Relaxed structures: amorphous SiO2/HfO2 with an oxide layer of 75% Rb and 25% Ba

Each slab has the added oxide between SiO2 below and HfO2 above. Learned potentials melted, quenched and relaxed it. DFT then relaxed only its middle, for up to 12 steps.

A slab (Ba2Hf24O101Rb6Si24), relaxed in r2SCAN:
157
Lattice="10.5 0 0 0 10.5 0 0 0 30" pbc="T T F"
O 3.967 4.629 5.389
O 3.258 1.998 5.624
O 1.226 3.705 5.68
O 4.621 7.228 5.722
Si 2.859 3.557 5.984
O 6.643 5.344 6.052
Si 5.016 5.669 6.136
O 9.304 4.615 6.432
O 6.356 9.007 6.386
O 3.869 9.921 6.441
O 9.648 1.973 6.452
O 8.404 7.239 6.49
O 8.76 9.915 6.613
Si 10.417 3.417 6.662
Si 4.815 8.59 6.656
Si 8.084 5.656 6.816
Si 3.644 0.997 6.871
Si 7.81 8.662 7.018
Si 8.967 0.831 7.401
O 5.014 1.647 7.459
O 2.965 3.715 7.595
O 4.716 5.544 7.713
O 2.458 1.23 8.013
O 7.546 1.38 7.959
O 0.539 3.223 8.181
O 4.599 8.04 8.185
O 8.011 5.58 8.445
O 2.336 6.853 8.369
Si 2.073 2.758 8.547
Si 6.07 1.26 8.606
Si 3.93 6.607 8.611
O 9.85 0.458 8.695
O 7.625 8.585 8.651
O 5.637 10.237 8.975
O 10.43 6.488 9.169
O 0.984 8.976 9.261
Si 1.241 7.387 9.435
Si 8.881 6.291 9.751
Si 6.642 9.246 9.766
Si 0.405 10.395 9.779
O 5.997 2.115 9.972
O 2.53 3.342 9.999
O 4.169 6.157 10.114
O 1.322 1.089 10.191
O 7.741 10.154 10.526
O 8.721 7.67 10.748
O 8.586 5.159 10.892
O 1.831 7.077 10.929
O 5.847 8.398 10.867
Rb 3.444 10.19 11.085
Ba 9.921 2.627 11.25
O 10.2 9.901 11.181
Si 3.217 6.339 11.409
Si 8.769 9.207 11.374
Si 5.84 2.352 11.588
Si 2.794 3.329 11.626
O 4.25 2.571 11.877
O 6.758 3.619 11.977
O 2.995 4.91 12.079
O 6.388 6.195 12.128
Si 7.546 5.059 12.238
O 3.993 7.358 12.37
Si 5.636 7.623 12.35
O 6.273 1.03 12.457
O 1.579 2.806 12.463
O 8.276 9.461 12.884
O 8.8 1.561 13.128
Si 7.652 0.487 13.368
O 8.37 5.069 13.573
O 5.904 8.435 13.666
Rb 0.787 5.006 14.202
Ba 4.661 0.022 14.93
O 7.155 0.36 14.873
Rb 8.624 7.761 15.216
Rb 0.044 0.961 15.291
O 2.012 7.056 15.311
O 2.742 1.666 15.403
Rb 7.318 3.146 15.399
Rb 4.684 6.374 15.547
Si 2.534 2.829 16.448
O 3.712 3.971 16.418
Si 1.996 8.152 16.428
O 0.699 9.149 16.438
O 0.983 3.427 16.544
O 3.487 8.904 16.547
O 1.862 7.656 18.048
O 5.699 0.115 18.077
O 9.13 0.103 18.107
O 2.755 2.36 18.051
O 9.027 2.864 18.147
O 5.798 5.364 18.095
O 9.098 5.364 18.056
O 5.854 2.872 18.203
O 5.801 8.115 18.163
O 9.033 8.112 18.172
Hf 0.272 4.158 18.367
O 2.171 4.962 18.443
Hf 4.083 4.123 18.471
Hf 0.313 9.377 18.481
Hf 4.06 9.413 18.497
O 2.189 10.263 18.454
Hf 7.426 9.45 18.588
Hf 7.441 4.198 18.672
Hf 2.23 1.357 19.739
Hf 5.69 1.524 19.704
Hf 9.187 1.509 19.667
Hf 2.141 6.56 19.732
Hf 5.699 6.776 19.685
Hf 9.172 6.782 19.694
O 0.366 0.395 19.947
O 0.318 5.611 19.926
O 4.016 5.649 19.906
O 4.034 0.37 20.003
O 7.426 0.396 19.989
O 0.497 2.889 19.968
O 7.445 5.657 20.051
O 0.392 8.143 20.145
O 3.909 8.133 20.071
O 3.997 2.913 20.175
O 7.46 2.923 20.225
O 7.424 8.204 20.192
O 2.194 1.776 21.83
O 5.691 1.778 21.828
O 9.19 1.776 21.825
O 2.194 7.026 21.828
O 5.687 7.027 21.83
O 9.192 7.025 21.825
O 2.195 4.303 22.021
O 5.689 4.304 22.022
O 9.194 4.301 22.02
O 2.195 9.553 22.021
O 5.69 9.554 22.02
O 9.192 9.553 22.02
Hf 0.444 3.187 22.308
Hf 3.942 3.186 22.312
Hf 7.441 3.187 22.31
Hf 0.442 8.438 22.307
Hf 3.942 8.436 22.311
Hf 7.441 8.438 22.309
Hf 2.195 0.522 23.412
Hf 5.693 0.523 23.412
Hf 9.193 0.525 23.41
Hf 2.194 5.772 23.412
Hf 5.691 5.772 23.414
Hf 9.193 5.773 23.409
O 0.438 1.818 23.782
O 3.946 1.817 23.788
O 7.444 1.817 23.785
O 0.445 4.625 23.835
O 3.94 4.622 23.843
O 7.441 4.623 23.836
O 0.439 7.067 23.778
O 3.942 7.066 23.786
O 7.444 7.064 23.779
O 0.445 9.877 23.833
O 3.943 9.874 23.839
O 7.441 9.875 23.835

A slab (Ba2Hf24O101Rb6Si24), relaxed in r2SCAN:
157
Lattice="10.5 0 0 0 10.5 0 0 0 30" pbc="T T F"
O 2.502 4.258 5.297
O 5.231 5.897 5.519
O 10.445 3.09 5.716
Si 3.899 4.96 5.947
O 7.493 2.953 6.141
O 7.966 6.501 6.176
Si 1.437 3.488 6.31
O 4.702 3.563 6.274
Si 9.06 3.06 6.656
Si 6.396 6.218 6.663
O 0.376 6.528 6.689
O 3.147 6.063 6.919
O 2.119 2.193 6.974
Si 6.14 3.351 7.024
Si 9.309 6.097 7.059
O 9.16 4.525 7.3
O 5.918 7.503 7.519
O 6.425 4.864 7.601
Si 1.668 5.991 7.61
O 9.197 1.808 7.689
O 1.319 4.409 7.67
O 5.834 2.175 8.093
O 3.481 0.656 8.339
O 5.696 10.062 8.258
Si 2.323 1.757 8.527
O 9.209 6.753 8.507
Si 6.169 8.598 8.679
Si 5.029 0.92 8.758
O 7.749 8.847 8.87
O 0.892 1.212 9.048
O 1.892 6.64 9.089
Si 9.854 1.72 9.172
Si 8.856 7.891 9.54
O 2.922 2.707 9.704
O 9.716 3.184 9.897
O 10.091 8.842 9.968
O 9.049 0.7 10.139
Rb 7.029 3.904 10.149
O 5.51 8.062 10.051
O 5.048 1.35 10.344
O 0.305 5.439 10.685
Si 1.65 6.316 10.686
O 8.256 7.154 10.834
Si 3.647 1.929 10.98
Si 9.72 10.015 11.038
Si 10.172 4.054 11.222
O 2.914 0.548 11.46
O 1.571 7.739 11.473
O 2.728 5.488 11.617
O 5.64 5.868 11.587
Si 5.447 7.469 11.575
O 0.418 0.145 11.861
O 0.75 3.1 11.938
O 3.376 2.884 12.24
O 8.967 4.441 12.202
O 4.077 8.063 12.184
O 8.731 9.38 12.151
Si 8.166 7.854 12.32
O 5.946 3.294 12.38
Si 1.81 0.262 12.623
O 6.584 8.102 12.552
Si 2.567 8.024 12.741
Si 5.804 4.759 12.891
Si 1.933 2.949 13.012
Si 2.956 5.418 13.279
O 8.973 6.901 13.304
O 2.183 9.426 13.419
Rb 5.849 0.265 13.52
O 1.736 1.489 13.69
O 4.457 5.168 13.733
Si 8.683 5.289 13.664
O 7.052 5.269 13.792
O 2.418 6.843 13.827
O 2.032 4.246 13.941
O 9.487 4.72 14.856
Rb 9.041 1.981 15.534
O 5.228 10.447 16.011
Rb 2.978 1.33 16.754
O 7.791 8.996 16.98
Rb 7.077 4.633 17.153
Rb 10.325 9.841 17.239
O 0.532 2.159 17.405
O 7.352 1.641 17.519
Ba 0.359 4.714 17.462
Hf 6.456 10.295 17.47
Ba 3.907 7.438 18.749
O 9.055 3.505 19.03
O 6.033 8.87 18.987
O 2.463 3.469 19.109
O 1.715 6.029 19.08
O 6.128 6.101 19.119
O 1.722 8.809 19.055
O 5.654 3.4 19.228
O 9.278 6.171 19.187
O 5.56 0.84 19.251
O 2.318 0.949 19.339
O 9.278 0.908 19.36
Hf 0.522 2.083 19.428
O 9.291 8.671 19.365
Hf 7.509 2.182 19.52
Hf 7.54 7.547 19.581
Hf 4.001 2.263 19.823
Hf 0.407 7.49 19.841
O 0.458 3.675 20.721
Hf 2.255 4.829 20.742
Hf 5.726 4.877 20.748
Hf 9.166 4.771 20.753
O 3.938 8.947 20.761
Hf 2.199 9.986 20.788
Hf 5.652 9.982 20.814
Hf 9.227 10.066 20.881
O 7.459 3.676 21.005
O 3.944 6.094 21.058
O 7.433 8.881 21.098
O 0.499 0.896 21.227
O 7.452 0.924 21.195
O 3.982 3.631 21.212
O 7.532 6.225 21.224
O 4 0.906 21.329
O 0.472 6.112 21.332
O 0.476 8.869 21.303
O 2.221 5.002 22.931
O 5.725 5.003 22.93
O 9.223 5.002 22.93
O 2.22 10.251 22.928
O 5.722 10.254 22.927
O 9.222 10.251 22.927
O 2.227 2.278 23.124
O 5.727 2.28 23.122
O 9.228 2.279 23.124
O 2.226 7.527 23.124
O 5.726 7.529 23.121
O 9.226 7.527 23.123
Hf 0.476 1.163 23.414
Hf 3.977 1.165 23.411
Hf 7.477 1.165 23.412
Hf 0.475 6.414 23.415
Hf 3.976 6.415 23.413
Hf 7.476 6.415 23.414
Hf 2.228 3.748 24.514
Hf 5.728 3.749 24.513
Hf 9.228 3.75 24.514
Hf 2.227 9 24.512
Hf 5.727 9.001 24.51
Hf 9.226 9 24.512
O 0.479 2.601 24.939
O 3.979 2.603 24.937
O 7.477 2.603 24.937
O 0.473 5.043 24.889
O 3.974 5.044 24.885
O 7.476 5.044 24.887
O 0.477 7.852 24.938
O 3.978 7.853 24.937
O 7.476 7.853 24.937
O 0.473 10.293 24.887
O 3.974 10.294 24.883
O 7.473 10.294 24.883

A slab (Ba2Hf24O101Rb6Si24), relaxed in r2SCAN:
157
Lattice="10.5 0 0 0 10.5 0 0 0 29" pbc="T T F"
O 4.016 4.548 5.1
O 1.372 5.433 5.219
O 9.2 5.596 5.172
O 5.059 8.904 5.18
O 6.581 5.103 5.306
O 3.246 7.139 5.279
O 7.426 7.683 5.345
O 7.062 10.428 5.418
O 5.934 2.507 5.463
O 8.515 2.015 5.567
O 2.529 9.743 5.558
O 0.161 3.307 5.739
Si 2.9 5.617 5.687
Si 5.436 4.038 5.771
Si 7.759 6.128 5.754
Si 6.535 8.962 5.846
O 0.315 0.647 5.869
Si 0.003 4.905 5.893
Si 3.629 8.592 5.851
Si 7.073 1.446 5.997
Si 9.963 1.967 6.269
Si 1.467 10.311 6.643
O 2.956 5.472 7.312
O 5.168 4.098 7.386
O 7.894 6.068 7.365
O 0.84 8.974 7.361
O 10.377 5.223 7.492
O 3.792 8.636 7.487
O 6.391 8.9 7.486
O 7.075 1.338 7.616
O 2.117 0.875 7.716
O 5.305 6.587 7.846
O 9.82 1.981 7.889
Si 4.356 5.309 8.111
O 9.031 9.946 8.13
O 4.625 1.343 8.195
Si 5.158 8.145 8.228
Si 9.157 5.873 8.345
Si 8.541 0.951 8.433
Si 10.22 8.876 8.536
O 9.655 7.375 8.755
Si 3.182 0.977 8.941
Si 6.015 1.79 9.22
O 6.73 3.281 9.257
O 8.8 5.003 9.632
O 7.568 0.967 9.737
O 4.215 5.067 9.694
O 5.134 8.323 9.813
O 3.464 10.181 9.801
O 0.304 9.412 9.916
O 2.356 1.949 9.977
Si 7.62 4.102 10.344
O 5.278 1.674 10.696
Si 4.01 9.026 10.836
O 6.617 5.174 11.035
O 2.543 8.265 10.986
Rb 1.455 5.44 11.068
Si 4.953 5.242 11.21
O 8.412 3.109 11.333
Si 1.095 9.019 11.312
Si 1.824 1.56 11.492
O 1.404 0.043 11.846
O 0.554 2.548 11.757
O 4.575 3.866 11.985
O 4.446 6.482 11.993
Ba 7.158 10.494 12.101
Si 4.677 2.259 12.162
O 4.703 9.497 12.171
O 0.303 8.047 12.256
O 3.105 1.873 12.438
Si 9.612 2.958 12.51
Rb 8.48 6.848 12.913
O 9.799 4.355 13.238
O 9.092 1.636 13.337
O 5.628 1.75 13.315
Rb 2.874 7.773 13.805
O 7.95 9.69 14.331
Rb 1.855 3.829 14.917
Hf 9.092 0.603 15.104
Rb 7.553 3.993 15.25
Ba 5.496 10.368 15.277
O 0.384 10.049 15.577
O 10.208 2.209 15.872
O 7.469 1.306 16.123
O 2.843 0.857 16.223
O 2.626 6.408 16.202
Rb 10.344 7.281 16.519
Si 1.607 10.361 16.57
O 2.166 8.966 17.307
O 8.22 5.896 17.454
O 5.232 5.936 17.585
O 5.14 8.505 17.563
O 8.116 8.682 17.556
O 5.197 0.726 17.695
O 1.749 3.204 17.714
O 5.121 3.184 17.668
Hf 3.539 7.099 17.682
Hf 10.299 2.264 17.797
O 8.525 3.319 17.773
O 1.035 0.545 17.999
Hf 3.506 1.954 17.993
Hf 6.99 1.827 18.095
Hf 6.831 7.147 18.066
O 8.958 0.845 18.33
O 0.006 5.631 18.968
Hf 8.635 4.773 19.137
O 3.217 5.677 19.114
Hf 5.149 4.561 19.188
Hf 8.513 9.63 19.212
Hf 5.113 9.796 19.187
Hf 1.58 4.506 19.289
Hf 1.749 9.598 19.314
O 3.332 0.445 19.357
O 6.827 0.38 19.507
O 6.846 5.758 19.594
O 3.341 8.367 19.64
O 10.393 8.8 19.637
O 3.441 3.169 19.708
O 6.793 3.2 19.68
O 10.409 3.16 19.714
O 6.785 8.396 19.743
O 1.61 4.365 21.356
O 5.112 4.367 21.355
O 8.611 4.365 21.355
O 1.609 9.618 21.368
O 5.112 9.617 21.365
O 8.609 9.617 21.37
O 1.611 1.837 21.555
O 5.108 1.838 21.556
O 8.609 1.838 21.556
O 1.61 7.091 21.56
O 5.109 7.09 21.559
O 8.61 7.09 21.56
Hf 3.359 2.951 21.839
Hf 6.859 2.952 21.837
Hf 10.36 2.952 21.837
Hf 3.361 8.203 21.85
Hf 6.86 8.204 21.851
Hf 10.36 8.205 21.852
Hf 1.61 0.368 22.95
Hf 5.109 0.366 22.949
Hf 1.609 5.613 22.942
Hf 5.109 5.613 22.942
Hf 8.609 5.612 22.942
Hf 8.608 0.37 22.951
O 3.361 4.317 23.312
O 6.862 4.318 23.312
O 10.359 4.317 23.312
O 3.364 9.569 23.324
O 6.858 9.571 23.326
O 10.361 9.572 23.327
O 3.358 1.511 23.37
O 6.857 1.513 23.368
O 10.36 1.513 23.367
O 3.358 6.757 23.372
O 6.857 6.758 23.37
O 10.36 6.758 23.371

A slab (Ba2Hf24O101Rb6Si24), relaxed in r2SCAN:
157
Lattice="10.5 0 0 0 10.5 0 0 0 30" pbc="T T F"
O 6.726 3.791 5.435
O 4.233 2.712 5.505
O 1.91 1.123 5.894
O 9.252 4.657 5.931
Si 5.255 3.833 6.12
O 4.84 5.424 6.099
O 0.233 6.815 6.248
O 0.331 9.541 6.27
Si 3.357 1.663 6.421
Si 7.985 3.82 6.463
O 4.16 0.255 6.649
O 8.543 8.26 6.724
O 8.288 2.269 6.782
Si 10.364 5.351 6.887
Si 10.164 8.204 6.883
Si 1.011 0.326 6.996
O 1.026 4.237 7.029
O 6.202 9.382 7.123
O 4.175 7.852 7.255
Si 4.406 6.244 7.465
Si 4.647 9.438 7.502
O 10.489 1.35 7.701
O 2.946 2.609 7.702
O 5.408 3.419 7.717
Si 7.622 9.087 7.777
O 7.623 4.59 7.853
O 3.037 5.492 7.855
Si 8.918 1.454 8.02
Si 2.288 4.052 8.031
O 8.337 10.475 8.113
O 1.908 10.267 8.22
O 9.9 5.67 8.419
O 10.433 8.205 8.497
Si 6.268 4.406 8.706
O 5.475 5.844 8.673
O 4.267 9.809 9.043
O 7.386 8.302 9.162
O 8.599 2.178 9.417
Si 10.288 6.881 9.425
O 1.842 3.908 9.575
Si 2.745 10.087 9.618
O 6.62 3.752 10.116
O 2.937 1.112 10.258
O 1.118 6.364 10.258
O 9.126 7.192 10.561
Si 8.216 8.621 10.556
Si 7.62 2.59 10.679
O 2.21 9.108 10.705
Si 1.408 4.856 10.8
Rb 0.314 1.294 11.029
O 9.175 9.775 10.975
O 6.946 1.219 11.222
Rb 4.393 7.389 11.17
O 4.531 2.947 11.421
O 0.08 4.26 11.444
Si 3.801 1.478 11.547
O 6.796 8.945 11.468
O 8.36 3.226 11.948
O 2.598 4.785 11.928
O 4.739 0.212 11.954
Si 6.367 10.431 12.017
Si 3.569 3.603 12.618
Si 9.607 3.936 12.729
O 2.83 2.075 12.773
Rb 0.031 9.025 13.076
O 10.329 2.686 13.492
O 6.646 10.319 13.623
O 9.372 5.138 13.688
O 4.205 4.208 13.909
O 5.447 7.768 14.036
Rb 1.702 5.886 14.371
Si 6.685 8.876 14.441
O 8.135 8.28 14.603
O 0.633 0.711 14.952
Si 0.324 2.245 14.953
O 1.563 3.256 15.445
Rb 3.276 0.428 15.514
Si 4.863 7.822 15.612
Ba 8.743 6.112 15.936
O 3.267 8.033 15.867
O 5.852 9.135 15.892
O 9.819 2.685 16.198
Ba 4.471 3.803 16.339
O 5.091 6.458 16.468
Rb 8.876 10.455 16.558
O 6.865 4.733 17.221
Hf 0.902 3.312 17.417
O 1.034 7.772 17.728
O 2.657 2.215 17.773
Hf 3.001 7.137 17.779
O 5.942 2.308 17.887
O 2.336 5.05 17.855
O 7.622 7.786 17.951
O 10.084 4.699 18.138
O 4.898 8.203 18.26
Hf 6.246 6.369 18.364
O 0.399 1.692 18.646
Hf 7.654 3.465 18.641
O 7.975 1.389 18.951
O 4.36 5.874 19.131
O 7.825 5.371 19.387
O 2.758 8.253 19.44
O 9.504 9.743 19.436
O 4.035 0.233 19.633
Hf 2.398 1.525 19.61
Hf 5.678 1.546 19.622
Hf 0.697 8.368 19.565
Hf 7.952 8.518 19.749
O 3.985 2.927 19.931
Hf 2.987 4.676 19.876
Hf 9.585 1.29 20.046
Hf 9.765 5.22 20.035
O 9.488 7.262 20.069
Hf 4.582 8.799 20.056
O 9.236 3.267 20.183
O 1.462 3.331 20.345
O 1.293 6.344 20.318
O 6.312 7.294 20.306
O 6.452 10.065 20.31
O 6.557 3.191 20.355
O 1.278 10.361 20.37
O 2.792 1.512 21.982
O 8.042 1.514 21.981
O 2.79 5.002 21.983
O 8.041 5.005 21.983
O 2.788 8.503 21.979
O 8.038 8.508 21.977
O 0.263 1.506 22.175
O 5.515 1.505 22.181
O 0.263 5.005 22.179
O 5.513 5.002 22.182
O 0.261 8.506 22.169
O 5.51 8.501 22.175
Hf 1.379 3.255 22.465
Hf 6.629 3.254 22.469
Hf 1.375 6.755 22.462
Hf 6.624 6.752 22.465
Hf 1.376 10.256 22.461
Hf 6.624 10.252 22.463
Hf 4.04 1.502 23.569
Hf 9.29 1.504 23.565
Hf 4.039 5 23.57
Hf 9.29 5.005 23.568
Hf 4.038 8.498 23.566
Hf 9.29 8.504 23.561
O 2.745 3.255 23.943
O 7.996 3.258 23.944
O 2.742 6.752 23.938
O 7.994 6.759 23.936
O 2.742 10.256 23.935
O 7.993 10.258 23.934
O 5.188 3.25 23.995
O 10.438 3.253 23.989
O 5.183 6.752 23.993
O 10.435 6.758 23.987
O 5.183 10.247 23.988
O 10.435 10.252 23.986

A slab (Ba2Hf24O101Rb6Si24), relaxed in r2SCAN:
157
Lattice="10.5 0 0 0 10.5 0 0 0 30" pbc="T T F"
O 2.177 1.953 5.184
O 4.917 3.121 5.446
O 10.025 1.533 5.602
O 7.594 2.522 5.698
O 1.139 9.95 5.704
O 7.888 10.375 5.831
Si 1.027 1.058 5.962
Si 3.613 2.255 5.957
O 4.228 0.771 6.131
Si 8.544 1.323 6.247
O 7.317 7.693 6.228
Si 6.32 3.353 6.283
O 6.665 4.953 6.29
O 0.892 7.412 6.443
O 9.104 5.886 6.564
O 3.289 8.769 6.582
O 0.946 4.78 6.785
Si 1.653 8.799 6.751
Si 7.343 9.203 6.831
Si 7.544 6.204 6.871
Si 0.102 6.146 7.092
Si 4.272 9.977 7.1
O 5.803 9.532 7.223
O 3.107 3.1 7.257
O 1.308 1.248 7.568
O 6.145 2.661 7.761
Si 2.081 4.221 7.792
O 8.712 1.345 7.891
O 3.034 5.487 8.148
O 8.376 9.32 8.111
O 1.35 9.315 8.293
O 7.179 6.339 8.449
O 3.615 0.023 8.485
Si 2.012 0.276 8.679
O 10.498 6.438 8.672
Si 8.544 0.18 9.015
O 1.358 3.815 9.219
Si 5.73 2.936 9.325
O 4.354 3.766 9.432
O 7.088 0.459 9.563
Si 3.858 5.274 9.598
O 6.883 4.012 9.843
Si 6.822 5.624 9.811
O 5.244 6.085 10.081
Si 9.715 6.542 10.148
O 9.562 0.051 10.258
O 2.128 0.557 10.277
O 5.533 1.837 10.434
O 8.173 6.036 10.636
Si 1.361 4.423 10.755
O 2.756 5.367 10.798
O 9.715 8.029 10.756
Si 6.238 0.31 10.947
O 4.834 9.919 10.85
O 0.163 5.554 11.011
Si 3.335 10.446 11.31
Si 9.081 9.424 11.422
O 7.447 9.489 11.453
O 1.152 3.417 11.944
O 3.634 1.282 12.25
O 2.647 9.392 12.247
O 6.278 0.916 12.525
Rb 7.755 3.289 12.478
Rb 1.212 7.451 12.81
O 9.82 9.635 12.818
Rb 5.551 8.174 12.997
Ba 1.125 1.234 13.139
Si 4.886 1.342 13.292
O 4.943 2.865 13.848
O 4.681 0.292 14.478
Rb 0.135 4.217 14.61
O 9.232 1.695 14.745
O 6.37 4.745 14.871
O 2.191 2.607 15.223
Si 5.686 3.371 15.232
O 7.138 9.054 15.376
Ba 9.509 9.702 15.444
O 6.664 2.036 15.533
Rb 3.743 5.993 15.492
Si 8.264 2.126 15.929
O 1.183 8.106 15.866
O 4.274 8.656 16.092
Hf 5.68 10.051 16.082
Rb 7.833 6.337 16.423
O 8.595 3.599 16.517
O 4.695 3.463 16.551
O 0.916 5.531 16.82
O 1.32 0.347 16.926
Hf 2.821 2.373 16.949
Hf 2.631 9.339 16.952
Si 0.895 7.098 17.124
O 4.001 0.602 17.212
O 8.295 1.194 17.298
O 0.928 2.617 17.946
O 10.053 7.466 17.936
O 5.672 6.492 18.02
O 2.293 7.454 17.957
O 2.971 4.253 18.084
O 6.192 9.915 18.128
Hf 8.404 3.307 18.506
Hf 4.868 4.746 18.57
O 6.594 3.945 18.707
Hf 1.023 4.504 18.659
Hf 0.853 0.779 18.933
O 9.582 4.738 18.853
O 9.803 9.9 18.938
O 2.559 9.756 18.954
Hf 4.533 0.234 19.242
Hf 7.9 0.201 19.157
O 2.878 1.71 19.365
O 6.245 1.486 19.538
O 9.522 1.861 19.49
Hf 6.181 7.448 19.749
Hf 9.598 7.904 19.878
O 7.737 8.83 19.933
O 1.301 6.002 20.025
Hf 2.591 7.855 19.994
O 4.582 8.791 20.033
O 4.441 6.08 20.099
O 7.929 6.326 20.119
O 0.872 8.556 20.494
O 4.523 3.542 20.736
O 1.009 3.522 20.765
O 8.011 3.445 20.923
O 8.025 0.886 21.206
O 0.977 1.026 21.153
O 4.445 0.99 21.222
Hf 2.773 2.445 21.316
Hf 6.245 2.458 21.366
Hf 9.762 2.475 21.465
O 2.73 6.907 21.793
O 6.231 6.906 21.788
O 9.744 6.902 21.792
Hf 1.001 5.369 21.992
Hf 4.501 5.372 21.99
Hf 8.006 5.37 21.99
O 2.75 4.383 22.489
O 6.251 4.386 22.487
O 9.75 4.379 22.497
O 2.735 9.477 22.47
O 6.24 9.478 22.458
O 9.735 9.473 22.473
Hf 0.98 0.075 23.017
Hf 4.482 0.078 23.007
Hf 7.983 0.077 23.019
O 2.74 1.413 23.172
O 6.239 1.413 23.174
O 9.741 1.409 23.19
Hf 2.737 7.809 23.599
Hf 6.238 7.814 23.594
Hf 9.74 7.805 23.6
O 0.991 6.554 23.737
O 4.491 6.558 23.731
O 7.991 6.56 23.728
O 0.987 8.995 24.319
O 4.493 9 24.31
O 7.98 8.998 24.319

A slab (Ba2Hf24O101Rb6Si24), relaxed in r2SCAN:
157
Lattice="10.5 0 0 0 10.5 0 0 0 30" pbc="T T F"
O 7.251 0.693 5.474
O 0.292 7.362 5.505
O 4.544 0.043 5.558
O 1.915 9.595 5.629
O 9.718 9.804 5.59
O 3.735 7.748 5.699
O 5.562 2.706 5.947
O 0.119 4.393 5.922
Si 5.759 1.071 6.111
Si 0.486 8.895 6.074
Si 3.477 9.357 6.08
Si 8.717 0.44 6.206
O 9.642 1.796 6.204
O 4.323 5.068 6.204
Si 0.344 5.976 6.401
Si 3.5 6.407 6.661
Si 5.507 4.121 6.819
Si 10.071 3.192 6.916
O 1.92 6.02 6.879
O 6.832 5.11 6.951
O 9.479 6.137 7.331
O 5.866 0.78 7.707
O 8.721 3.647 7.681
O 0.529 8.757 7.708
O 3.595 9.379 7.708
O 8.28 10.356 7.677
Si 8.234 5.179 7.818
O 0.654 3.058 8.133
O 4.152 6.838 8.088
O 6.113 8.684 8.094
O 5.189 3.599 8.327
Si 6.819 10.139 8.36
Si 4.563 8.34 8.512
O 0.574 0.648 8.704
Si 0.458 9.596 9.08
O 7.436 5.065 9.283
Si 0.637 2.087 9.393
Si 6.15 4.055 9.653
O 9.722 8.97 9.862
Rb 1.415 5.724 10.03
O 4.209 8.541 10.026
O 6.852 10.199 9.951
O 1.917 2.681 10.155
O 9.865 2.174 10.369
O 1.585 9.717 10.413
O 6.638 2.757 10.514
O 5.172 4.893 10.629
O 9.584 6.532 10.96
Si 9.483 8.065 11.234
Si 6.882 9.703 11.498
Si 4.251 8.181 11.588
O 3.726 6.653 11.733
Si 2.244 2.652 11.754
O 8.063 8.671 11.765
O 2.961 1.201 11.855
Si 2.206 10.222 11.881
Si 9.83 2.045 11.997
O 3.067 4.029 11.996
Si 4.29 5.128 11.966
O 5.691 8.718 12.05
Si 6.959 2.252 12.058
O 6.859 0.634 12.245
O 8.475 2.82 12.432
O 3.215 9.082 12.375
O 9.602 0.53 12.45
O 0.762 2.709 12.493
O 10.418 8.5 12.504
O 5.95 2.861 13.106
O 1.344 10.416 13.233
O 5.102 5.232 13.33
Rb 7.954 5.861 13.256
Si 10.313 9.87 13.414
Si 5.399 3.878 14.336
O 4.057 3.277 14.892
O 9.803 9.728 14.874
O 6.584 4.374 15.291
Rb 0.696 7.273 16.054
Rb 4.275 0.699 16.192
Rb 0.131 1.17 16.746
Rb 7.768 9.175 17.115
Ba 3.704 4.076 17.322
Ba 7.97 4.104 17.41
O 9.139 6.633 17.637
O 2.344 1.874 17.698
O 6.041 2.054 17.682
O 2.502 6.407 17.698
O 10.465 3.21 19.294
O 4.16 0.255 19.445
O 7.759 0.315 19.508
O 4.143 2.794 19.532
O 7.412 5.469 19.542
O 4.294 7.996 19.53
O 7.399 8.035 19.525
O 0.553 0.499 19.594
Hf 2.504 1.533 19.593
Hf 5.916 1.664 19.592
O 7.727 2.832 19.593
O 4.288 5.435 19.603
Hf 2.584 6.686 19.588
Hf 9.15 6.724 19.579
O 0.588 5.958 19.716
Hf 9.348 1.726 20.112
Hf 5.849 6.856 20.128
O 2.125 8.422 20.62
O 9.603 8.445 20.606
O 2.162 3.07 20.964
Hf 0.519 4.333 20.987
Hf 4.136 9.471 21.005
Hf 7.596 9.481 21.023
Hf 4.054 4.088 21.117
Hf 0.645 9.639 21.116
Hf 7.566 4.158 21.168
O 5.859 3.028 21.263
O 5.892 0.27 21.415
O 2.447 0.293 21.529
O 2.429 5.538 21.496
O 9.225 5.586 21.471
O 5.857 8.288 21.515
O 9.323 0.28 21.618
O 9.365 3.032 21.596
O 5.868 5.526 21.642
O 0.609 4.395 23.214
O 4.108 4.393 23.212
O 7.605 4.396 23.215
O 0.61 9.646 23.211
O 4.107 9.642 23.213
O 7.606 9.645 23.21
O 0.609 1.672 23.407
O 4.107 1.669 23.407
O 7.607 1.671 23.406
O 0.607 6.92 23.405
O 4.107 6.918 23.407
O 7.607 6.92 23.406
Hf 2.357 0.555 23.698
Hf 5.857 0.555 23.697
Hf 9.357 0.558 23.694
Hf 2.356 5.804 23.695
Hf 5.856 5.804 23.698
Hf 9.356 5.806 23.698
Hf 0.609 3.14 24.798
Hf 4.108 3.139 24.796
Hf 7.608 3.14 24.798
Hf 0.608 8.391 24.794
Hf 4.108 8.388 24.796
Hf 7.608 8.391 24.794
O 2.357 1.99 25.225
O 5.858 1.99 25.224
O 9.357 1.992 25.222
O 2.358 4.431 25.169
O 5.855 4.431 25.17
O 9.357 4.434 25.171
O 2.356 7.24 25.221
O 5.857 7.24 25.223
O 9.357 7.243 25.222
O 2.357 9.681 25.17
O 5.858 9.681 25.169
O 9.356 9.684 25.164
